Relaxed structures: C2/m CoGe(001) on Cmce BaSiN2(010)

4 cells of CoGe(001) on 2 of BaSiN2(010), with [010] along [001]; the film is strained by +2.2% and −3.1% in the plane and +0.2% along its normal. The learned potential PET-MAD placed the film on the substrate, for up to three pairs of terminations. DFT then relaxed up to 6 Å on each side of the interface, with the rest of the substrate held and the rest of the film rigid, and the same atoms of each slab alone.

The strained slab of C2/m CoGe(001) alone (48 Co and 48 Ge atoms), relaxed in r2SCAN+rVV10:
96
Lattice="0 7.5741 0 -11.1989 0 0 0 0 26.88" pbc="T T F"
Co -2.837 1.551 6.825
Co -8.437 3.444 6.825
Co -2.837 5.338 6.825
Co -8.437 7.231 6.825
Ge -7.053 1.551 6.971
Ge -1.454 3.444 6.971
Ge -7.053 5.338 6.971
Ge -1.454 7.231 6.971
Ge -9.825 1.551 7.301
Ge -4.225 3.444 7.301
Ge -9.825 5.338 7.301
Ge -4.225 7.231 7.301
Co -0.79 1.551 8.083
Co -6.389 3.444 8.083
Co -0.79 5.338 8.083
Co -6.389 7.231 8.083
Ge -3.129 1.551 9.1
Ge -8.728 3.444 9.1
Ge -3.129 5.338 9.1
Ge -8.728 7.231 9.1
Ge -5.91 1.551 9.539
Ge -0.31 3.444 9.539
Ge -5.91 5.338 9.539
Ge -0.31 7.231 9.539
Co -10.095 1.551 9.775
Co -4.496 3.444 9.775
Co -10.095 5.338 9.775
Co -4.496 7.231 9.775
Co -1.277 1.55 10.525
Co -6.877 3.444 10.525
Co -1.277 5.337 10.525
Co -6.877 7.231 10.525
Co -3.647 1.551 11.422
Co -9.246 3.444 11.422
Co -3.647 5.338 11.422
Co -9.246 7.231 11.422
Ge -7.782 1.55 11.617
Ge -2.182 3.443 11.617
Ge -7.782 5.337 11.617
Ge -2.182 7.231 11.617
Ge -10.646 1.551 12.108
Ge -5.046 3.445 12.108
Ge -10.646 5.338 12.108
Ge -5.046 7.232 12.108
Co -1.669 1.548 12.969
Co -7.269 3.442 12.969
Co -1.669 5.335 12.969
Co -7.269 7.229 12.969
Ge -3.892 1.555 13.83
Ge -9.491 3.448 13.83
Ge -3.892 5.342 13.83
Ge -9.491 7.236 13.83
Ge -6.722 1.548 14.327
Ge -1.122 3.441 14.327
Ge -6.722 5.335 14.327
Ge -1.122 7.228 14.327
Co -10.89 1.56 14.541
Co -5.29 3.454 14.541
Co -10.89 5.347 14.541
Co -5.29 7.241 14.541
Co -2.092 1.547 15.373
Co -7.691 3.441 15.373
Co -2.092 5.334 15.373
Co -7.691 7.228 15.373
Co -4.499 1.553 16.174
Co -10.098 3.446 16.174
Co -4.499 5.34 16.174
Co -10.098 7.233 16.174
Ge -8.654 1.551 16.428
Ge -3.054 3.444 16.428
Ge -8.654 5.338 16.428
Ge -3.054 7.231 16.428
Ge -0.298 1.552 16.892
Ge -5.898 3.446 16.892
Ge -0.298 5.339 16.892
Ge -5.898 7.233 16.892
Co -2.561 1.55 17.787
Co -8.161 3.444 17.787
Co -2.561 5.337 17.787
Co -8.161 7.231 17.787
Ge -4.862 1.554 18.605
Ge -10.461 3.448 18.605
Ge -4.862 5.341 18.605
Ge -10.461 7.235 18.605
Co -0.59 1.554 19.195
Co -6.189 3.448 19.195
Co -0.59 5.341 19.195
Co -6.189 7.235 19.195
Ge -7.671 1.552 19.348
Ge -2.071 3.446 19.348
Ge -7.671 5.339 19.348
Ge -2.071 7.232 19.348
Co -3.128 1.55 20.069
Co -8.727 3.444 20.069
Co -3.128 5.337 20.069
Co -8.727 7.231 20.069
